Relaxed structures: P63/mmc Mg(0001) on I-42d AgInS2(110)

11 cells of Mg(0001) on 2 of AgInS2(110), with [5-4-10] along [1-10]; the film is strained by +2.3% and −3.0% in the plane and +0.2% along its normal. The learned potential PET-MAD placed the film on the substrate, for up to three pairs of terminations. DFT then relaxed up to 6 Å on each side of the interface, with the rest of the substrate held and the rest of the film rigid, and the same atoms of each slab alone.

The interface (Ag22In22Mg55S44), relaxed in r2SCAN+rVV10:
143
Lattice="4.9448 6.6801 0 -9.0245 6.6801 0 0 0 48" pbc="T T F"
S -6.695 7.445 7.122
S 0.29 7.445 7.122
S -2.084 4.124 7.636
S -4.124 10.804 7.636
In -8.59 6.461 8.133
In -1.606 6.461 8.133
Ag -6.331 9.622 8.172
Ag 0.654 9.622 8.172
Ag -5.825 6.828 9.398
Ag 1.16 6.828 9.398
S -3.261 7.445 9.649
S 3.724 7.445 9.649
In -1.015 3.222 9.654
In -3.055 9.902 9.654
S 1.252 4.226 9.764
S -0.788 10.906 9.764
In -4.512 3.355 11.733
In 2.472 3.355 11.733
S -2.163 4.103 11.685
S -6.621 7.553 11.745
S 0.363 7.553 11.745
S -4.202 10.783 11.685
Ag -2.015 6.637 11.752
Ag -4.055 13.317 11.752
Ag -1.02 3.34 13.809
S -5.615 4.209 13.766
S 1.37 4.209 13.766
In -5.532 6.68 13.809
In 1.452 6.68 13.809
Ag -3.06 10.02 13.809
S -3.193 7.481 13.851
S 3.791 7.481 13.851
S -6.686 7.481 15.844
S 0.299 7.481 15.844
In 0 0 15.886
Ag -4.512 3.34 15.886
Ag 2.472 3.34 15.886
S -2.123 4.209 15.929
In -2.04 6.68 15.886
S -4.163 10.889 15.929
S -1.103 0.869 17.922
S -3.143 7.549 17.922
In -1.02 3.34 17.964
S 1.319 4.141 18.007
Ag -5.532 6.68 17.964
Ag 1.452 6.68 17.964
In -3.06 10.02 17.964
S -0.721 10.821 18.007
Ag 0 0 20.042
In -4.512 3.34 20.042
In 2.472 3.34 20.042
S -2.173 4.141 20
Ag -2.04 6.68 20.042
S -4.213 10.821 20
S -6.635 7.549 20.084
S 0.35 7.549 20.084
Ag -1.02 3.34 22.12
S -5.615 4.209 22.077
S 1.37 4.209 22.077
In -5.532 6.68 22.12
In 1.452 6.68 22.12
Ag -3.06 10.02 22.12
S -3.193 7.481 22.162
S 3.791 7.481 22.162
Ag -4.245 3.265 23.968
Ag -6.453 9.859 24.039
In -2.001 6.685 24.177
In 4.921 6.651 24.192
S -6.692 7.405 24.194
S 0.339 7.475 24.192
S -4.156 10.878 24.202
S -1.978 4.229 24.343
S -5.512 4.208 26.017
S 1.519 4.305 26.06
S -3.18 7.584 26.147
In -2.846 10.026 26.119
S -1.177 0.963 26.154
In -0.745 3.405 26.345
Ag -5.659 6.739 26.482
Ag 1.288 6.882 26.563
S -3.93 10.931 28.154
In 2.496 3.975 28.316
In -4.687 4.345 28.36
Ag -2.776 6.432 28.387
Ag 3.458 6.967 28.58
S -6.477 7.83 28.62
S -0.096 7.057 28.707
S -1.183 3.514 28.851
Mg -7.86 6.079 29.696
Mg 0.302 5.056 30.172
Mg -4.784 6.893 30.305
Mg 1.307 8.186 30.367
Mg -3.71 9.822 30.436
Mg -2.754 4.538 30.552
Mg -1.723 7.586 30.623
Mg -0.663 1.85 30.678
Mg -6.742 9.18 30.792
Mg 3.255 5.61 30.853
Mg -0.868 10.559 30.887
Mg -3.91 3.123 33.12
Mg -0.924 3.758 33.094
Mg 0.049 6.748 33.076
Mg -4.934 8.612 33.117
Mg -3.904 11.626 33.072
Mg -5.915 5.668 33.2
Mg -2.948 6.164 33.179
Mg -7.983 7.941 33.176
Mg -1.965 9.19 33.247
Mg 2.035 4.358 33.255
Mg 2.983 7.405 33.266
Mg -0.628 1.985 35.751
Mg -2.64 4.415 35.751
Mg 0.349 5.022 35.751
Mg 3.339 5.629 35.751
Mg -7.641 6.236 35.751
Mg -4.652 6.844 35.751
Mg -1.662 7.451 35.751
Mg 1.327 8.058 35.751
Mg -6.663 9.273 35.751
Mg -3.674 9.88 35.751
Mg -0.685 10.487 35.751
Mg -3.931 3.145 38.349
Mg -0.941 3.752 38.349
Mg 2.048 4.36 38.349
Mg -5.942 5.574 38.349
Mg -2.953 6.182 38.349
Mg 0.037 6.789 38.349
Mg 3.026 7.396 38.349
Mg -7.954 8.004 38.349
Mg -4.965 8.611 38.349
Mg -1.975 9.218 38.349
Mg -3.987 11.647 38.349
Mg -0.63 1.986 40.968
Mg -2.642 4.416 40.968
Mg 0.347 5.023 40.968
Mg 3.337 5.63 40.968
Mg -7.643 6.237 40.968
Mg -4.654 6.845 40.968
Mg -1.664 7.452 40.968
Mg 1.325 8.059 40.968
Mg -6.665 9.274 40.968
Mg -3.676 9.881 40.968
Mg -0.687 10.488 40.968

The strained slab of P63/mmc Mg(0001) alone (Mg55), relaxed in r2SCAN+rVV10:
55
Lattice="4.9448 6.6801 0 -9.0245 6.6801 0 0 0 24" pbc="T T F"
Mg -0.605 1.971 6.785
Mg -2.618 4.398 6.787
Mg 0.372 5.008 6.787
Mg 3.361 5.611 6.782
Mg -7.619 6.221 6.788
Mg -4.63 6.825 6.789
Mg -1.643 7.435 6.786
Mg 1.351 8.042 6.79
Mg -6.641 9.257 6.793
Mg -3.652 9.863 6.785
Mg -0.663 10.471 6.789
Mg -3.898 3.119 9.407
Mg -0.907 3.724 9.408
Mg 2.083 4.335 9.41
Mg -5.91 5.547 9.407
Mg -2.92 6.156 9.406
Mg 0.071 6.763 9.408
Mg 3.061 7.369 9.406
Mg -7.92 7.975 9.408
Mg -4.932 8.585 9.407
Mg -1.942 9.19 9.407
Mg -3.954 11.619 9.405
Mg -0.606 1.974 12.001
Mg -2.618 4.403 12.001
Mg 0.371 5.01 12.001
Mg 3.361 5.617 12.001
Mg -7.619 6.225 12.001
Mg -4.63 6.832 12.001
Mg -1.641 7.439 12.001
Mg 1.349 8.047 12.001
Mg -6.642 9.261 12.001
Mg -3.652 9.868 12.001
Mg -0.663 10.476 12.001
Mg -3.909 3.134 14.598
Mg -0.919 3.741 14.598
Mg 2.07 4.348 14.598
Mg -5.92 5.563 14.598
Mg -2.931 6.17 14.598
Mg 0.058 6.777 14.598
Mg 3.048 7.385 14.598
Mg -7.932 7.992 14.598
Mg -4.943 8.599 14.598
Mg -1.953 9.207 14.598
Mg -3.965 11.636 14.598
Mg -0.608 1.975 17.218
Mg -2.62 4.404 17.218
Mg 0.369 5.011 17.218
Mg 3.359 5.619 17.218
Mg -7.621 6.226 17.218
Mg -4.632 6.833 17.218
Mg -1.642 7.44 17.218
Mg 1.347 8.048 17.218
Mg -6.644 9.262 17.218
Mg -3.654 9.87 17.218
Mg -0.665 10.477 17.218
